Relaxed point defects in GeGa2Te2 (P-3m1)

Each is one defect in a periodic cell, named by the atoms that it adds and removes. Nearby atoms may have rearranged, and its site needn't be the most stable one. Unless it was free, the lattice is the bulk crystal's, which may come from another functional.

Ge in place of one Te atom (Ga72Ge37Te71, charge -1, atomic moments summing to 0.5 μB), loosely relaxed in r2SCAN+rVV10:
180
Lattice="12.1715 0 0 6.0858 10.5409 0 0 0 40.3768" pbc="T T T"
Ge 0.026 0.013 1.281
Ge 4.055 0.021 1.291
Ge 8.128 0.005 1.257
Ge 2.047 3.496 1.292
Ge 6.093 3.516 1.275
Ge 10.175 3.512 1.275
Ge 4.07 7.032 1.257
Ge 12.19 7.035 1.26
Ge 8.131 7.055 1.276
Ge 8.138 2.355 2.041
Ge 6.11 5.868 2.041
Ge 10.162 5.866 2.04
Ge 16.25 9.38 2.049
Ge 12.196 2.347 2.122
Ge 4.082 2.355 2.127
Ge 14.221 5.856 2.05
Ge 8.132 9.388 2.122
Ge 12.184 9.384 2.051
Ga 8.147 2.346 4.467
Ga 6.104 5.887 4.467
Ga 10.182 5.883 4.465
Ga 14.225 5.855 4.484
Ga 12.185 9.392 4.484
Ga 16.251 9.384 4.483
Ga 3.964 2.289 4.596
Ga 12.339 2.269 4.589
Ga 8.134 9.558 4.59
Ge 2.07 1.201 5.65
Te 6.136 1.187 5.727
Te 10.153 1.181 5.721
Te 4.097 4.722 5.726
Te 8.141 4.701 5.696
Te 12.181 4.709 5.713
Te 6.097 8.205 5.72
Te 10.17 8.199 5.714
Te 14.213 8.204 5.714
Te 4.042 2.328 9.183
Te 8.103 2.335 9.205
Te 12.163 2.329 9.185
Te 6.078 5.844 9.205
Te 10.13 5.845 9.202
Te 14.19 5.848 9.202
Te 8.104 9.361 9.186
Te 12.164 9.359 9.201
Te 16.215 9.359 9.203
Ga 2.016 1.158 10.456
Ga 6.069 1.162 10.46
Ga 10.134 1.161 10.461
Ga 4.045 4.666 10.458
Ga 8.104 4.674 10.471
Ga 12.16 4.668 10.458
Ga 6.076 8.19 10.46
Ga 10.129 8.189 10.459
Ga 14.188 8.187 10.468
Ga 2.013 1.157 12.885
Ga 6.064 1.162 12.888
Ga 10.133 1.159 12.888
Ga 4.041 4.661 12.886
Ga 8.102 4.672 12.894
Ga 12.158 4.663 12.885
Ga 6.077 8.186 12.887
Ga 10.121 8.185 12.886
Ga 14.185 8.183 12.891
Te 4.038 2.326 14.173
Te 8.101 2.327 14.161
Te 12.16 2.327 14.169
Te 6.067 5.842 14.161
Te 10.135 5.843 14.165
Te 14.186 5.839 14.162
Te 8.101 9.36 14.17
Te 12.153 9.357 14.158
Te 16.218 9.355 14.16
Te 2.02 1.163 17.697
Te 6.076 1.164 17.702
Te 10.135 1.163 17.7
Te 4.047 4.677 17.702
Te 8.107 4.679 17.698
Te 12.162 4.678 17.7
Te 6.077 8.194 17.697
Te 10.131 8.191 17.699
Te 14.192 8.19 17.699
Ga 6.076 3.506 18.957
Ga 10.132 3.503 18.958
Ga 14.187 3.502 18.958
Ga 8.101 7.018 18.958
Ga 12.159 7.019 18.957
Ga 16.22 7.018 18.957
Ga 10.131 10.531 18.958
Ga 14.189 10.531 18.957
Ga 18.248 10.532 18.958
Ga 0.001 0.002 21.373
Ga 4.063 0.003 21.373
Ga 8.116 0.003 21.372
Ga 2.032 3.52 21.372
Ga 6.086 3.515 21.372
Ga 10.146 3.517 21.372
Ga 4.057 7.029 21.372
Ga 8.118 7.031 21.372
Ga 12.175 7.03 21.372
Te 4.055 2.342 22.639
Te 8.114 2.344 22.635
Te 12.175 2.345 22.635
Te 6.086 5.856 22.633
Te 10.145 5.857 22.638
Te 14.199 5.859 22.642
Te 8.116 9.372 22.636
Te 12.174 9.368 22.639
Te 16.226 9.368 22.637
Te 2.04 1.181 26.172
Te 6.096 1.18 26.172
Te 10.153 1.181 26.173
Te 4.067 4.694 26.173
Te 8.126 4.695 26.172
Te 12.183 4.694 26.172
Te 6.097 8.209 26.173
Te 10.154 8.21 26.171
Te 14.21 8.209 26.172
Ga 4.069 2.353 27.444
Ga 8.125 2.353 27.443
Ga 12.184 2.353 27.443
Ga 6.098 5.867 27.442
Ga 10.155 5.868 27.442
Ga 14.212 5.867 27.443
Ga 8.127 9.381 27.444
Ga 12.183 9.38 27.444
Ga 16.24 9.38 27.444
Ga 4.068 2.353 29.87
Ga 8.125 2.354 29.869
Ga 12.182 2.354 29.869
Ga 6.098 5.866 29.868
Ga 10.153 5.866 29.868
Ga 14.212 5.865 29.869
Ga 8.126 9.379 29.869
Ga 12.182 9.381 29.871
Ga 16.24 9.38 29.869
Te 2.038 1.181 31.137
Te 6.096 1.182 31.139
Te 10.153 1.181 31.137
Te 4.069 4.695 31.138
Te 8.124 4.695 31.14
Te 12.181 4.696 31.138
Te 6.096 8.207 31.137
Te 10.153 8.207 31.138
Te 14.21 8.207 31.136
Te 4.033 2.317 34.693
Te 8.089 2.32 34.703
Te 12.148 2.318 34.694
Te 6.063 5.829 34.702
Te 10.115 5.83 34.711
Te 14.176 5.828 34.689
Te 8.092 9.344 34.695
Te 12.146 9.344 34.69
Te 16.206 9.344 34.69
Ga 2.003 1.144 35.964
Ga 6.056 1.141 35.966
Ga 10.119 1.14 35.963
Ga 4.027 4.655 35.966
Ga 8.084 4.656 35.981
Ga 12.15 4.655 35.968
Ga 6.059 8.174 35.964
Ga 10.118 8.177 35.97
Ga 14.174 8.169 35.954
Ge 2.007 1.148 38.392
Ge 6.06 1.147 38.394
Ge 10.125 1.147 38.39
Ge 4.032 4.658 38.394
Ge 8.095 4.664 38.413
Ge 12.159 4.659 38.396
Ge 6.064 8.181 38.391
Ge 10.122 8.184 38.397
Ge 14.178 8.177 38.38
Ge 2.015 3.486 39.205
Ge 6.063 3.491 39.192
Ge 10.137 3.49 39.192
Ge 8.098 7.021 39.193
Ge 12.157 7.01 39.181
Ge 16.211 7.009 39.178
Ge 10.121 10.528 39.205
Ge 14.184 10.522 39.179
Ge 18.245 10.525 39.196

Te in place of one Ga atom (Ga71Ge36Te73, charge +1), loosely relaxed in r2SCAN+rVV10:
180
Lattice="12.1715 0 0 6.0858 10.5409 0 0 0 40.3768" pbc="T T T"
Ge 0.014 0.014 1.233
Ge 4.071 0.013 1.232
Ge 8.129 0.013 1.233
Ge 2.043 3.527 1.233
Ge 6.101 3.527 1.232
Ge 10.157 3.527 1.232
Ge 4.072 7.04 1.232
Ge 8.129 7.041 1.232
Ge 12.186 7.041 1.232
Ge 4.076 2.359 2.027
Ge 8.133 2.358 2.028
Ge 12.19 2.359 2.028
Ge 6.104 5.872 2.027
Ge 10.161 5.872 2.027
Ge 14.218 5.872 2.027
Ge 8.133 9.386 2.028
Ge 12.189 9.386 2.028
Ge 16.247 9.386 2.027
Ga 4.077 2.362 4.459
Ga 8.133 2.36 4.459
Ga 12.191 2.362 4.46
Ga 6.106 5.875 4.458
Ga 10.162 5.875 4.457
Ga 14.219 5.875 4.458
Ga 8.133 9.389 4.459
Ga 12.189 9.387 4.46
Ga 16.249 9.39 4.458
Te 2.047 1.189 5.718
Te 6.102 1.188 5.719
Te 10.16 1.189 5.719
Te 4.074 4.704 5.717
Te 8.132 4.701 5.717
Te 12.188 4.703 5.718
Te 6.102 8.215 5.717
Te 10.158 8.213 5.72
Te 14.219 8.216 5.715
Te 12.161 9.352 9.245
Te 4.049 2.343 9.265
Te 8.109 2.344 9.262
Te 12.163 2.336 9.254
Te 10.136 5.85 9.266
Te 6.079 5.856 9.252
Te 14.186 5.851 9.26
Te 8.108 9.367 9.256
Te 16.221 9.366 9.257
Ga 2.018 1.166 10.517
Ga 6.081 1.152 10.501
Ga 10.137 1.166 10.518
Ga 4.05 4.691 10.514
Ga 8.099 4.685 10.521
Ga 12.163 4.672 10.524
Ga 6.078 8.196 10.515
Ga 10.133 8.194 10.52
Ga 14.191 8.194 10.517
Ga 2.026 1.172 12.942
Ga 6.086 1.152 12.924
Ga 10.14 1.169 12.943
Ga 4.05 4.708 12.939
Ga 8.104 4.697 12.95
Ga 12.166 4.675 12.95
Ga 6.08 8.206 12.939
Ga 10.143 8.194 12.945
Ga 14.186 8.189 12.942
Te 8.099 2.345 14.195
Te 12.169 2.332 14.224
Te 4.074 2.357 14.179
Te 6.076 5.872 14.226
Te 10.139 5.853 14.218
Te 14.19 5.853 14.223
Te 8.112 9.371 14.21
Te 12.168 9.368 14.22
Te 16.217 9.366 14.205
Te 2.463 1.332 17.501
Te 9.757 1.256 17.526
Te 6.047 8.044 17.624
Te 6.098 1.172 17.718
Te 12.177 4.616 17.714
Te 4.086 4.736 17.711
Te 8.1 4.725 17.716
Te 10.139 8.202 17.727
Te 14.18 8.186 17.727
Te 12.206 0.154 18.9
Ga 2.087 3.507 18.948
Ga 10.104 3.486 18.948
Ga 6.086 3.517 18.974
Ga 8.119 7.041 18.999
Ga 12.158 6.976 18.962
Ga 16.191 7.03 19.015
Ga 10.198 10.533 19.005
Ga 14.136 10.509 19.02
Ga 4.071 0.005 21.418
Ga 2.048 3.487 21.367
Ga 6.094 3.513 21.39
Ga 10.128 3.48 21.367
Ga 4.061 7.021 21.428
Ga 8.103 7.025 21.411
Ga 12.167 7.008 21.374
Ga 14.19 10.538 21.433
Ga 6.069 10.484 21.581
Te 10.135 5.824 22.625
Te 14.19 5.828 22.635
Te 4.064 2.344 22.663
Te 8.113 2.34 22.67
Te 12.17 2.352 22.653
Te 6.087 5.849 22.67
Te 8.152 9.342 22.707
Te 12.167 9.336 22.665
Te 16.18 9.336 22.737
Te 2.039 1.182 26.164
Te 6.099 1.178 26.165
Te 10.154 1.181 26.164
Te 4.068 4.695 26.166
Te 8.126 4.694 26.165
Te 12.181 4.692 26.165
Te 6.097 8.206 26.167
Te 10.153 8.205 26.165
Te 14.213 8.206 26.167
Ga 4.069 2.351 27.432
Ga 8.126 2.353 27.433
Ga 12.183 2.352 27.434
Ga 6.098 5.864 27.434
Ga 10.153 5.864 27.435
Ga 14.21 5.863 27.433
Ga 8.127 9.38 27.432
Ga 12.182 9.378 27.432
Ga 16.241 9.381 27.433
Ga 4.067 2.351 29.856
Ga 8.124 2.352 29.857
Ga 12.183 2.353 29.858
Ga 6.097 5.864 29.858
Ga 10.153 5.865 29.858
Ga 14.21 5.865 29.857
Ga 8.124 9.379 29.857
Ga 12.182 9.378 29.856
Ga 16.237 9.378 29.857
Te 2.039 1.179 31.121
Te 6.095 1.179 31.119
Te 10.153 1.179 31.119
Te 4.067 4.693 31.12
Te 8.124 4.692 31.122
Te 12.182 4.694 31.122
Te 6.094 8.207 31.119
Te 10.153 8.208 31.119
Te 14.208 8.205 31.122
Te 4.038 2.323 34.666
Te 8.095 2.323 34.668
Te 12.153 2.323 34.667
Te 6.066 5.837 34.667
Te 10.124 5.837 34.667
Te 14.181 5.836 34.666
Te 8.096 9.35 34.667
Te 12.152 9.35 34.666
Te 16.21 9.35 34.667
Ga 6.064 1.15 35.927
Ga 10.122 1.15 35.927
Ga 2.009 1.15 35.927
Ga 4.036 4.664 35.928
Ga 8.094 4.665 35.927
Ga 12.151 4.664 35.927
Ga 6.065 8.177 35.928
Ga 10.123 8.178 35.928
Ga 14.179 8.177 35.927
Ge 2.01 1.156 38.356
Ge 6.068 1.156 38.356
Ge 10.124 1.156 38.357
Ge 4.039 4.669 38.357
Ge 8.096 4.67 38.357
Ge 12.153 4.669 38.357
Ge 6.067 8.183 38.357
Ge 10.125 8.184 38.357
Ge 14.182 8.183 38.356
Ge 6.071 3.501 39.152
Ge 10.128 3.501 39.151
Ge 14.186 3.501 39.152
Ge 8.1 7.016 39.152
Ge 12.157 7.015 39.152
Ge 16.214 7.015 39.152
Ge 10.128 10.529 39.152
Ge 14.185 10.528 39.152
Ge 18.243 10.529 39.152

Te in place of one Ga atom (Ga71Ge36Te73, charge -1), loosely relaxed in r2SCAN+rVV10:
180
Lattice="12.1715 0 0 6.0858 10.5409 0 0 0 40.3768" pbc="T T T"
Ge 0.022 0.02 1.233
Ge 4.077 0.023 1.239
Ge 8.134 0.02 1.229
Ge 2.052 3.534 1.23
Ge 6.109 3.538 1.24
Ge 10.164 3.534 1.227
Ge 12.186 7.042 1.221
Ge 4.077 7.05 1.234
Ge 8.136 7.051 1.236
Ge 4.085 2.37 2.041
Ge 8.143 2.365 2.031
Ge 12.198 2.368 2.025
Ge 6.112 5.885 2.036
Ge 10.166 5.877 2.035
Ge 14.219 5.883 2.022
Ge 8.139 9.395 2.042
Ge 12.197 9.385 2.019
Ge 16.253 9.397 2.033
Ga 12.2 9.377 4.444
Ga 4.099 2.38 4.475
Ga 8.161 2.375 4.462
Ga 12.21 2.363 4.453
Ga 6.119 5.899 4.467
Ga 10.167 5.882 4.47
Ga 14.222 5.886 4.451
Ga 8.142 9.397 4.476
Ga 16.262 9.389 4.464
Te 2.063 1.205 5.721
Te 6.138 1.172 5.69
Te 10.186 1.195 5.723
Te 4.076 4.739 5.706
Te 8.138 4.709 5.731
Te 12.198 4.7 5.717
Te 6.108 8.231 5.737
Te 10.174 8.221 5.726
Te 14.229 8.222 5.719
Te 4.458 2.531 8.742
Te 8.102 9.341 9.04
Te 10.158 5.851 9.247
Te 12.165 9.355 9.232
Te 8.288 2.305 9.292
Te 14.177 5.776 9.292
Te 6.106 5.941 9.253
Te 16.223 9.348 9.314
Te 12.338 2.145 9.407
Ga 6.049 1.242 10.341
Ga 4.127 4.552 10.377
Ga 10.015 8.28 10.403
Ga 12.109 4.594 10.502
Ga 8.108 4.695 10.457
Ga 14.168 8.148 10.492
Ga 6.223 8.273 10.46
Ga 10.212 1.1 10.654
Te 2.227 1.906 11.28
Ga 5.944 1.171 12.796
Ga 4.008 4.566 12.818
Ga 10.06 8.243 12.843
Ga 12.113 4.622 12.939
Ga 8.068 4.689 12.882
Ga 14.148 8.15 12.906
Ga 6.05 8.188 12.892
Ga 10.053 1.143 13.075
Ga 1.702 1.151 13.638
Te 7.949 2.336 14.144
Te 6.014 5.822 14.128
Te 14.189 5.781 14.131
Te 12.118 9.383 14.108
Te 10.071 5.901 14.158
Te 16.173 9.292 14.228
Te 4.044 2.325 14.323
Te 8.053 9.208 14.375
Te 11.837 2.492 14.558
Te 10.094 1.148 17.738
Te 2.012 1.17 17.739
Te 6.074 1.158 17.706
Te 4.039 4.685 17.701
Te 8.097 4.677 17.677
Te 12.156 4.717 17.742
Te 6.058 8.182 17.714
Te 10.142 8.189 17.72
Te 14.174 8.193 17.706
Ga 6.069 3.507 18.95
Ga 10.117 3.512 18.954
Ga 14.185 3.524 18.973
Ga 8.098 7.01 18.952
Ga 12.162 7.045 19.01
Ga 16.197 7.018 18.969
Ga 10.137 10.528 18.971
Ga 14.158 10.516 18.994
Ga 18.228 10.522 18.965
Ga 4.058 0.006 21.384
Ga 8.102 0 21.404
Ga 12.163 0.004 21.375
Ga 6.081 3.516 21.366
Ga 10.14 3.52 21.368
Ga 14.2 3.527 21.383
Ga 8.115 7.032 21.367
Ga 12.169 7.047 21.419
Ga 16.221 7.032 21.382
Te 4.052 2.347 22.648
Te 12.167 2.346 22.638
Te 8.11 2.353 22.644
Te 6.085 5.858 22.634
Te 10.131 5.853 22.65
Te 8.107 9.373 22.637
Te 14.199 5.859 22.663
Te 12.158 9.385 22.684
Te 16.227 9.37 22.655
Te 2.043 1.19 26.16
Te 6.1 1.193 26.166
Te 10.16 1.192 26.162
Te 4.074 4.704 26.164
Te 8.13 4.705 26.165
Te 12.186 4.704 26.163
Te 6.102 8.218 26.165
Te 10.156 8.217 26.165
Te 14.215 8.218 26.167
Ga 4.07 2.363 27.43
Ga 8.131 2.363 27.431
Ga 12.189 2.362 27.429
Ga 6.102 5.876 27.432
Ga 10.159 5.876 27.431
Ga 14.216 5.875 27.43
Ga 8.13 9.391 27.431
Ga 12.186 9.391 27.43
Ga 16.246 9.392 27.43
Ga 4.072 2.361 29.855
Ga 8.128 2.361 29.856
Ga 12.184 2.36 29.855
Ga 6.101 5.874 29.857
Ga 10.156 5.874 29.857
Ga 14.213 5.874 29.855
Ga 8.127 9.387 29.857
Ga 12.185 9.387 29.855
Ga 16.242 9.387 29.855
Te 2.041 1.189 31.125
Te 6.099 1.187 31.127
Te 10.155 1.187 31.128
Te 4.07 4.702 31.127
Te 8.127 4.701 31.13
Te 12.184 4.702 31.128
Te 6.097 8.215 31.129
Te 10.157 8.215 31.128
Te 14.213 8.215 31.127
Te 4.05 2.339 34.659
Te 8.105 2.338 34.66
Te 12.164 2.339 34.652
Te 6.08 5.852 34.656
Te 10.136 5.853 34.661
Te 14.193 5.853 34.659
Te 8.106 9.365 34.654
Te 12.165 9.368 34.66
Te 16.222 9.366 34.657
Ga 2.018 1.165 35.924
Ga 6.075 1.167 35.931
Ga 10.135 1.166 35.924
Ga 4.049 4.681 35.926
Ga 8.104 4.681 35.927
Ga 12.163 4.676 35.924
Ga 6.076 8.192 35.925
Ga 10.132 8.196 35.926
Ga 14.191 8.193 35.927
Ge 2.017 1.168 38.353
Ge 6.075 1.173 38.36
Ge 10.136 1.17 38.351
Ge 4.053 4.685 38.354
Ge 8.108 4.687 38.355
Ge 12.168 4.682 38.351
Ge 6.074 8.195 38.354
Ge 10.131 8.201 38.354
Ge 14.188 8.198 38.354
Ge 10.142 3.517 39.148
Ge 12.163 7.028 39.146
Ge 4.05 0.005 39.16
Ge 8.111 0.006 39.152
Ge 2.031 3.514 39.15
Ge 6.085 3.52 39.16
Ge 8.109 7.033 39.157
Ge 16.22 7.03 39.156
Ge 18.251 10.539 39.155

Te in place of one Ge atom (Ga72Ge35Te73, charge +2), relaxed in r2SCAN+rVV10:
180
Lattice="12.1715 0 0 6.0858 10.5409 0 0 0 40.3768" pbc="T T T"
Ge 2.252 3.644 1.135
Ge 9.938 3.651 1.143
Ge 6.101 10.305 1.149
Ge 4.085 0.007 1.208
Ge 8.124 0.01 1.209
Ge 6.095 3.538 1.21
Ge 4.081 7.028 1.211
Ge 8.114 7.03 1.209
Ge 12.188 7.057 1.209
Ge 6.102 5.868 2.047
Ge 12.195 9.391 2.044
Ge 4.119 2.335 2.051
Ge 8.079 2.338 2.058
Te 12.174 2.348 2.078
Ge 10.164 5.927 2.063
Ge 14.218 5.92 2.053
Ge 16.202 9.349 2.061
Ge 8.183 9.357 2.065
Ga 4.087 2.37 4.482
Ga 8.12 2.372 4.491
Ga 6.097 5.866 4.478
Ga 10.14 5.875 4.494
Ga 14.235 5.875 4.483
Ga 8.126 9.361 4.495
Ga 12.191 9.384 4.475
Ga 16.253 9.363 4.493
Ga 12.18 2.343 4.777
Te 6.099 1.184 5.739
Te 4.069 4.695 5.75
Te 10.164 8.213 5.749
Te 14.214 8.209 5.744
Te 2.098 1.149 5.791
Te 10.099 1.147 5.804
Te 8.125 4.701 5.753
Te 12.187 4.753 5.784
Te 6.102 8.202 5.756
Te 4.047 2.335 9.257
Te 8.107 2.335 9.26
Te 12.164 2.334 9.26
Te 6.075 5.847 9.253
Te 10.137 5.848 9.252
Te 14.187 5.848 9.254
Te 8.102 9.363 9.256
Te 12.16 9.358 9.26
Te 16.222 9.362 9.26
Ga 2.021 1.161 10.534
Ga 6.076 1.161 10.531
Ga 10.134 1.162 10.536
Ga 4.045 4.677 10.528
Ga 8.106 4.68 10.528
Ga 12.161 4.677 10.533
Ga 6.077 8.186 10.531
Ga 10.129 8.187 10.531
Ga 14.191 8.188 10.531
Ga 2.02 1.161 12.959
Ga 6.077 1.162 12.956
Ga 10.13 1.161 12.96
Ga 4.048 4.675 12.954
Ga 8.103 4.674 12.954
Ga 12.162 4.679 12.958
Ga 6.076 8.19 12.956
Ga 10.137 8.191 12.956
Ga 14.189 8.19 12.956
Te 4.05 2.334 14.212
Te 8.102 2.335 14.215
Te 12.161 2.335 14.21
Te 6.076 5.847 14.21
Te 10.129 5.848 14.21
Te 14.195 5.847 14.211
Te 8.106 9.358 14.212
Te 12.164 9.364 14.216
Te 16.218 9.358 14.214
Te 2.028 1.169 17.723
Te 6.079 1.17 17.724
Te 10.138 1.164 17.726
Te 4.055 4.679 17.721
Te 8.11 4.683 17.721
Te 12.165 4.682 17.727
Te 6.079 8.192 17.723
Te 10.138 8.191 17.727
Te 14.2 8.194 17.723
Ga 6.08 3.508 18.984
Ga 10.133 3.506 18.982
Ga 14.194 3.508 18.982
Ga 4.05 7.016 18.984
Ga 8.104 7.019 18.985
Ga 12.167 7.022 18.984
Ga 6.081 10.532 18.98
Ga 10.136 10.532 18.983
Ga 14.19 10.533 18.982
Ga 0.005 0.008 21.397
Ga 4.065 0.007 21.398
Ga 8.124 0.009 21.398
Ga 2.034 3.52 21.399
Ga 6.092 3.518 21.4
Ga 10.153 3.519 21.398
Ga 4.064 7.036 21.4
Ga 8.124 7.037 21.401
Ga 12.177 7.033 21.4
Te 4.058 2.345 22.656
Te 8.121 2.348 22.654
Te 12.177 2.345 22.658
Te 6.092 5.86 22.652
Te 10.146 5.857 22.657
Te 14.203 5.86 22.653
Te 8.116 9.377 22.654
Te 12.178 9.374 22.652
Te 16.233 9.375 22.658
Te 2.037 1.183 26.165
Te 6.094 1.178 26.167
Te 10.155 1.181 26.167
Te 4.063 4.69 26.17
Te 8.13 4.692 26.171
Te 12.182 4.69 26.166
Te 6.097 8.212 26.17
Te 10.153 8.21 26.165
Te 14.208 8.21 26.167
Ga 4.066 2.349 27.425
Ga 8.124 2.349 27.425
Ga 12.183 2.352 27.427
Ga 6.096 5.865 27.419
Ga 10.157 5.868 27.423
Ga 14.208 5.867 27.423
Ga 8.127 9.382 27.424
Ga 12.181 9.378 27.426
Ga 16.238 9.38 27.424
Ga 6.097 5.867 29.843
Ga 10.148 5.863 29.848
Ga 14.214 5.865 29.849
Ga 8.122 9.376 29.849
Ga 4.069 2.354 29.851
Ga 8.126 2.355 29.851
Ga 12.181 2.352 29.853
Ga 12.184 9.381 29.852
Ga 16.241 9.377 29.85
Te 2.039 1.177 31.119
Te 6.098 1.183 31.123
Te 10.151 1.177 31.122
Te 4.073 4.697 31.122
Te 8.117 4.695 31.125
Te 12.181 4.698 31.118
Te 6.095 8.202 31.124
Te 10.152 8.205 31.118
Te 14.212 8.205 31.122
Te 4.048 2.334 34.633
Te 8.097 2.332 34.634
Te 12.158 2.329 34.643
Te 6.073 5.844 34.621
Te 10.123 5.842 34.635
Te 14.191 5.844 34.635
Te 8.095 9.353 34.638
Te 12.158 9.356 34.641
Te 16.218 9.356 34.635
Ga 2.019 1.156 35.881
Ga 6.07 1.156 35.891
Ga 10.123 1.156 35.883
Ga 4.049 4.674 35.882
Ga 8.092 4.672 35.881
Ga 12.157 4.675 35.881
Ga 6.068 8.177 35.885
Ga 10.127 8.184 35.889
Ga 14.186 8.184 35.89
Ge 2.032 1.153 38.318
Ge 6.072 1.158 38.325
Ge 10.117 1.155 38.32
Ge 4.059 4.683 38.321
Ge 8.084 4.681 38.32
Ge 12.16 4.697 38.317
Ge 6.069 8.172 38.323
Ge 10.127 8.188 38.322
Ge 14.184 8.19 38.324
Ge 6.075 3.497 39.133
Ge 10.136 3.512 39.079
Ge 14.192 3.509 39.077
Ge 8.108 7.022 39.13
Ge 12.16 7.034 39.133
Ge 16.21 7.024 39.133
Ge 10.141 10.527 39.132
Ge 14.186 10.531 39.133
Ge 18.252 10.536 39.082

Te in place of one Ge atom (Ga72Ge35Te73, charge +1, atomic moments summing to 0.6 μB), relaxed in r2SCAN+rVV10:
180
Lattice="12.1715 0 0 6.0858 10.5409 0 0 0 40.3768" pbc="T T T"
Ge 2.251 3.635 1.122
Ge 9.926 3.643 1.129
Ge 6.094 10.298 1.138
Ge 4.082 0.008 1.21
Ge 8.123 0.009 1.211
Ge 6.093 3.534 1.217
Ge 4.076 7.024 1.219
Ge 8.119 7.031 1.22
Ge 12.189 7.047 1.212
Ge 4.112 2.338 2.039
Ge 6.102 5.867 2.042
Ge 14.218 5.903 2.04
Ge 12.193 9.386 2.033
Ge 8.08 2.34 2.051
Te 12.164 2.346 2.094
Ge 10.163 5.912 2.056
Ge 16.205 9.349 2.054
Ge 8.174 9.361 2.061
Ga 4.071 2.362 4.473
Ga 8.129 2.362 4.486
Ga 6.101 5.867 4.473
Ga 10.155 5.866 4.492
Ga 14.219 5.859 4.474
Ga 8.129 9.378 4.498
Ga 12.188 9.382 4.462
Ga 16.25 9.378 4.49
Ga 12.173 2.33 4.822
Te 6.094 1.183 5.721
Te 4.069 4.694 5.735
Te 8.127 4.696 5.744
Te 6.099 8.206 5.746
Te 10.168 8.211 5.742
Te 14.21 8.202 5.72
Te 2.121 1.141 5.832
Te 10.066 1.13 5.847
Te 12.186 4.765 5.82
Te 4.049 2.335 9.259
Te 8.101 2.335 9.259
Te 12.162 2.331 9.262
Te 6.076 5.847 9.255
Te 10.13 5.848 9.259
Te 14.192 5.847 9.261
Te 8.103 9.357 9.258
Te 12.161 9.361 9.253
Te 16.22 9.357 9.259
Ga 2.022 1.158 10.527
Ga 6.075 1.159 10.528
Ga 10.128 1.159 10.527
Ga 4.049 4.676 10.529
Ga 8.101 4.676 10.53
Ga 12.16 4.677 10.527
Ga 6.075 8.186 10.53
Ga 10.134 8.19 10.528
Ga 14.188 8.19 10.528
Ga 2.018 1.16 12.951
Ga 6.075 1.161 12.952
Ga 10.131 1.16 12.951
Ga 4.047 4.675 12.952
Ga 8.102 4.676 12.953
Ga 12.161 4.674 12.951
Ga 6.075 8.187 12.954
Ga 10.133 8.187 12.951
Ga 14.189 8.186 12.951
Te 4.046 2.332 14.212
Te 8.104 2.333 14.212
Te 12.161 2.333 14.211
Te 6.074 5.846 14.215
Te 10.134 5.845 14.212
Te 14.19 5.845 14.214
Te 8.105 9.36 14.212
Te 12.162 9.359 14.212
Te 16.217 9.359 14.212
Te 2.026 1.166 17.722
Te 6.083 1.168 17.721
Te 10.138 1.168 17.724
Te 4.052 4.681 17.721
Te 8.111 4.68 17.722
Te 12.17 4.682 17.721
Te 6.084 8.195 17.722
Te 10.138 8.195 17.721
Te 14.196 8.192 17.722
Ga 6.078 3.507 18.984
Ga 10.138 3.508 18.984
Ga 14.194 3.506 18.984
Ga 8.109 7.019 18.985
Ga 12.164 7.021 18.984
Ga 16.223 7.02 18.984
Ga 10.138 10.534 18.984
Ga 14.193 10.532 18.984
Ga 18.251 10.534 18.984
Ga 0.007 0.007 21.397
Ga 4.064 0.007 21.397
Ga 8.123 0.008 21.397
Ga 2.036 3.521 21.397
Ga 6.094 3.521 21.397
Ga 10.149 3.52 21.397
Ga 4.064 7.035 21.397
Ga 8.121 7.035 21.397
Ga 12.179 7.034 21.397
Te 4.062 2.347 22.656
Te 8.118 2.346 22.659
Te 12.176 2.346 22.657
Te 6.089 5.86 22.657
Te 10.147 5.859 22.656
Te 14.205 5.86 22.658
Te 8.118 9.374 22.657
Te 12.177 9.374 22.655
Te 16.233 9.374 22.658
Te 2.04 1.181 26.166
Te 6.096 1.182 26.167
Te 10.153 1.181 26.166
Te 4.069 4.696 26.167
Te 8.125 4.695 26.165
Te 12.182 4.695 26.168
Te 6.096 8.209 26.166
Te 10.153 8.209 26.167
Te 14.21 8.209 26.167
Ga 4.068 2.353 27.429
Ga 8.126 2.354 27.429
Ga 12.183 2.352 27.427
Ga 6.098 5.867 27.429
Ga 10.153 5.867 27.429
Ga 14.212 5.867 27.429
Ga 8.125 9.38 27.428
Ga 12.182 9.381 27.429
Ga 16.24 9.38 27.428
Ga 4.068 2.351 29.853
Ga 8.127 2.351 29.853
Ga 12.184 2.353 29.851
Ga 6.097 5.866 29.853
Ga 10.156 5.866 29.853
Ga 14.211 5.866 29.853
Ga 8.127 9.38 29.852
Ga 12.183 9.379 29.853
Ga 16.239 9.38 29.853
Te 2.038 1.181 31.123
Te 6.097 1.18 31.123
Te 10.156 1.181 31.122
Te 4.067 4.693 31.122
Te 8.127 4.693 31.121
Te 12.183 4.693 31.124
Te 6.097 8.21 31.121
Te 10.154 8.208 31.123
Te 14.211 8.207 31.124
Te 4.045 2.329 34.632
Te 8.099 2.333 34.633
Te 12.161 2.335 34.645
Te 10.132 5.85 34.638
Te 14.184 5.847 34.632
Te 6.073 5.853 34.59
Te 8.104 9.36 34.64
Te 12.157 9.358 34.642
Te 16.216 9.359 34.636
Ga 2.019 1.16 35.891
Ga 6.07 1.16 35.896
Ga 10.125 1.16 35.889
Ga 4.057 4.681 35.867
Ga 8.084 4.684 35.871
Ga 12.158 4.678 35.891
Ga 6.072 8.173 35.881
Ga 10.128 8.187 35.899
Ga 14.186 8.186 35.895
Ge 2.035 1.16 38.323
Ge 6.075 1.163 38.329
Ge 10.122 1.161 38.324
Ge 4.068 4.69 38.304
Ge 8.081 4.685 38.309
Ge 12.164 4.698 38.323
Ge 6.071 8.172 38.319
Ge 10.127 8.189 38.331
Ge 14.188 8.192 38.329
Ge 2.036 3.52 39.07
Ge 6.076 3.503 39.137
Ge 10.13 3.521 39.074
Ge 8.107 7.021 39.138
Ge 12.163 7.035 39.135
Ge 16.215 7.024 39.138
Ge 6.083 10.534 39.079
Ge 10.143 10.53 39.134
Ge 14.189 10.535 39.135
